Relaxed structures from a DFT study of the gas-phase silylation Pt(CH2CHCH2)2 + SiH4 → Pt(CH2CHCH2)(SiH3) + CH3CHCH2

They can include metastable forms and fragments. Learned potentials proposed many of the starting structures.

The products' complex (6 C, 14 H, 1 Pt and 1 Si atoms, singlet), relaxed in ωB97X-D3(BJ):
22
pbc="F F F"
Pt -0.428 0.135 0.147
C -1.18 2.101 -0.2
H -0.836 2.368 -1.207
H -1.067 2.896 0.542
C -2.305 1.22 -0.065
H -2.897 1.256 0.856
C -2.432 0.11 -0.91
H -2.071 0.155 -1.943
H -3.187 -0.649 -0.694
C 2.088 -1.523 -0.59
H 2.612 -2.493 -0.536
H 1.729 -1.384 -1.62
C 0.941 -1.505 0.399
H 1.242 -1.571 1.449
C -0.34 -1.993 0.056
H -0.99 -2.418 0.828
H -0.527 -2.349 -0.962
Si 1.367 1.351 1.044
H 0.938 2.383 2.037
H 2.112 2.098 -0.017
H 2.824 -0.735 -0.372
H 2.404 0.546 1.759
